Relaxed structures: P6/mmm MgB2(0001) on I4/mcm CoSn2(100)

4 cells of MgB2(0001) on 1 of CoSn2(100), with [1-100] along [001]; the film is strained by +2.5% and +1.9% in the plane and −0.4% along its normal. The learned potential PET-MAD placed the film on the substrate, for up to three pairs of terminations. DFT then relaxed up to 6 Å on each side of the interface, with the rest of the substrate held and the rest of the film rigid, and the same atoms of each slab alone.

The interface (32 B, 8 Co, 16 Mg and 16 Sn atoms), relaxed in r2SCAN+rVV10:
72
Lattice="5.4157 0 0 0 6.2898 0 0 0 40.32" pbc="T T F"
Sn 5.414 1.487 7.344
Sn 2.707 4.789 7.354
Co 1.347 3.14 8.718
Co 4.06 3.138 8.719
Sn 2.705 1.003 9.231
Sn 5.412 5.281 9.232
Sn 5.414 2.022 10.587
Sn 2.705 4.265 10.582
Co 1.355 0 11.576
Co 4.061 6.287 11.575
Sn 2.708 2.096 12.604
Sn 0 4.194 12.604
Sn 0 1.049 13.652
Sn 2.708 5.241 13.652
Co 1.343 3.133 14.738
Co 4.067 3.132 14.737
Sn 5.411 5.172 15.636
Sn 2.704 1.145 15.762
Sn 2.704 4.186 16.822
Sn 5.411 2.12 17.158
Co 1.319 6.218 17.534
Co 4.086 6.218 17.536
Sn 5.408 4.562 19.026
Sn 2.697 0.864 19.447
B 0.919 3.935 21.131
B 4.47 3.934 21.13
B 1.762 5.513 21.128
B 3.627 5.514 21.129
B 0.913 0.798 21.158
B 4.477 0.797 21.159
B 1.772 2.363 21.151
B 3.618 2.365 21.151
Mg 5.402 2.381 22.83
Mg 2.694 3.946 22.831
Mg 5.401 5.503 22.844
Mg 2.694 0.804 22.896
B 0.87 0.777 24.59
B 4.516 0.819 24.59
B 1.803 2.395 24.589
B 3.585 2.355 24.59
B 0.879 3.925 24.578
B 4.506 3.963 24.579
B 1.802 5.53 24.591
B 3.582 5.491 24.59
Mg 2.693 0.799 26.344
Mg 5.401 2.371 26.344
Mg 2.693 3.944 26.344
Mg 5.401 5.516 26.344
B 0.887 0.799 28.082
B 4.5 0.8 28.082
B 1.792 2.372 28.082
B 3.595 2.371 28.082
B 0.887 3.944 28.082
B 4.5 3.945 28.082
B 1.792 5.517 28.082
B 3.595 5.516 28.082
Mg 2.692 0.802 29.764
Mg 5.399 2.374 29.764
Mg 2.692 3.947 29.764
Mg 5.399 5.519 29.764
B 0.887 0.8 31.501
B 4.498 0.801 31.504
B 1.79 2.374 31.504
B 3.595 2.373 31.501
B 0.887 3.945 31.501
B 4.498 3.946 31.504
B 1.79 5.519 31.504
B 3.595 5.518 31.501
Mg 2.692 0.801 33.108
Mg 5.4 2.373 33.108
Mg 2.692 3.946 33.108
Mg 5.4 5.518 33.108

The strained slab of P6/mmm MgB2(0001) alone (32 B and 16 Mg atoms), relaxed in r2SCAN+rVV10:
48
Lattice="5.4157 0 0 0 6.2898 0 0 0 25.6" pbc="T T F"
B 0.589 1.299 6.696
B 2.066 5.008 6.696
B 1.825 2.375 6.839
B 0.829 3.932 6.839
B 4.44 0.798 6.852
B 3.587 2.385 6.942
B 4.483 3.923 6.942
B 3.629 5.509 6.852
Mg 2.655 0.774 8.54
Mg 5.414 5.533 8.539
Mg 5.362 2.413 8.706
Mg 2.707 3.895 8.706
B 0.861 0.756 10.346
B 1.793 5.551 10.346
B 4.491 0.811 10.36
B 3.561 2.326 10.379
B 1.79 2.391 10.38
B 0.864 3.916 10.38
B 4.509 3.982 10.379
B 3.579 5.496 10.36
Mg 2.681 0.795 12.131
Mg 5.389 2.367 12.131
Mg 2.681 3.94 12.131
Mg 5.389 5.512 12.131
B 0.875 0.795 13.869
B 4.488 0.796 13.869
B 1.78 2.368 13.869
B 3.583 2.367 13.869
B 0.875 3.94 13.869
B 4.488 3.941 13.869
B 1.78 5.513 13.869
B 3.583 5.512 13.869
Mg 2.68 0.798 15.552
Mg 5.388 2.37 15.552
Mg 2.68 3.943 15.552
Mg 5.388 5.515 15.552
B 0.875 0.797 17.288
B 4.487 0.797 17.291
B 1.779 2.37 17.291
B 3.583 2.369 17.288
B 0.875 3.941 17.288
B 4.487 3.942 17.291
B 1.779 5.515 17.291
B 3.583 5.514 17.288
Mg 2.681 0.797 18.895
Mg 5.388 2.369 18.895
Mg 2.681 3.942 18.895
Mg 5.388 5.514 18.895

The interface (32 B, 8 Co, 16 Mg and 16 Sn atoms), relaxed in r2SCAN+rVV10:
72
Lattice="5.4157 0 0 0 6.2898 0 0 0 40.32" pbc="T T F"
Sn 5.414 1.487 7.4
Sn 2.707 4.789 7.41
Co 1.347 3.14 8.774
Co 4.06 3.138 8.774
Sn 2.705 1.003 9.286
Sn 5.412 5.281 9.288
Sn 5.414 2.022 10.643
Sn 2.705 4.265 10.638
Co 1.355 0 11.632
Co 4.061 6.287 11.631
Sn 2.708 2.096 12.66
Sn 0 4.194 12.66
Sn 0 1.049 13.708
Sn 2.708 5.241 13.708
Co 1.352 3.146 14.779
Co 4.06 3.145 14.78
Sn 2.707 1.09 15.747
Sn 5.41 5.201 15.748
Sn 5.398 2.109 17.014
Sn 2.718 4.184 17.015
Co 1.35 0.002 17.67
Co 4.058 0.002 17.706
Sn 2.628 1.806 18.87
Sn 0.068 4.491 18.871
Mg 1.34 0.033 21.053
Mg 4.082 1.621 21.227
Mg 1.345 3.177 21.189
Mg 4.018 4.747 21.22
B 3.138 0.045 22.744
B 4.961 0.028 22.744
B 0.455 1.605 22.747
B 2.229 4.758 22.746
B 2.243 1.598 22.773
B 3.15 3.182 22.78
B 4.951 3.183 22.782
B 0.44 4.765 22.771
Mg 1.341 0.037 24.515
Mg 4.052 1.607 24.52
Mg 1.341 3.182 24.521
Mg 4.046 4.758 24.519
B 3.148 0.038 26.233
B 4.95 0.037 26.233
B 0.44 1.611 26.233
B 2.243 1.61 26.233
B 3.148 3.183 26.233
B 4.95 3.182 26.233
B 0.44 4.756 26.233
B 2.243 4.755 26.233
Mg 1.34 0.037 27.973
Mg 4.048 1.61 27.973
Mg 1.34 3.182 27.973
Mg 4.048 4.755 27.973
B 3.147 0.038 29.673
B 4.951 0.036 29.677
B 0.439 1.61 29.673
B 2.243 1.608 29.677
B 3.147 3.183 29.673
B 4.951 3.181 29.677
B 0.439 4.755 29.673
B 2.243 4.753 29.677
Mg 1.338 0.043 31.406
Mg 4.046 1.616 31.406
Mg 1.338 3.188 31.406
Mg 4.046 4.761 31.406
B 3.144 0.047 33.06
B 4.953 0.047 33.058
B 0.437 1.619 33.06
B 2.246 1.62 33.058
B 3.144 3.192 33.06
B 4.953 3.192 33.058
B 0.437 4.764 33.06
B 2.246 4.764 33.058

The strained slab of P6/mmm MgB2(0001) alone (32 B and 16 Mg atoms), relaxed in r2SCAN+rVV10:
48
Lattice="5.4157 0 0 0 6.2898 0 0 0 25.6" pbc="T T F"
Mg 1.338 0.041 6.793
Mg 4.046 1.613 6.793
Mg 1.338 3.185 6.793
Mg 4.046 4.758 6.793
B 3.149 0.041 8.419
B 4.943 0.04 8.419
B 0.441 1.613 8.419
B 2.235 1.613 8.419
B 3.149 3.186 8.419
B 4.943 3.185 8.419
B 0.441 4.758 8.419
B 2.235 4.758 8.419
Mg 1.338 0.041 10.182
Mg 4.046 1.613 10.182
Mg 1.338 3.186 10.182
Mg 4.046 4.758 10.182
B 3.144 0.041 11.901
B 4.947 0.04 11.901
B 0.437 1.614 11.901
B 2.24 1.613 11.901
B 3.144 3.186 11.901
B 4.947 3.185 11.901
B 0.437 4.759 11.901
B 2.24 4.758 11.901
Mg 1.337 0.04 13.64
Mg 4.045 1.613 13.64
Mg 1.337 3.185 13.64
Mg 4.045 4.758 13.64
B 3.144 0.041 15.34
B 4.948 0.039 15.344
B 0.436 1.613 15.34
B 2.24 1.612 15.344
B 3.144 3.186 15.34
B 4.948 3.184 15.344
B 0.436 4.758 15.34
B 2.24 4.756 15.344
Mg 1.335 0.046 17.073
Mg 4.043 1.619 17.073
Mg 1.335 3.191 17.073
Mg 4.043 4.764 17.073
B 3.141 0.05 18.727
B 4.95 0.05 18.725
B 0.433 1.623 18.727
B 2.243 1.623 18.725
B 3.141 3.195 18.727
B 4.95 3.195 18.725
B 0.433 4.768 18.727
B 2.243 4.768 18.725
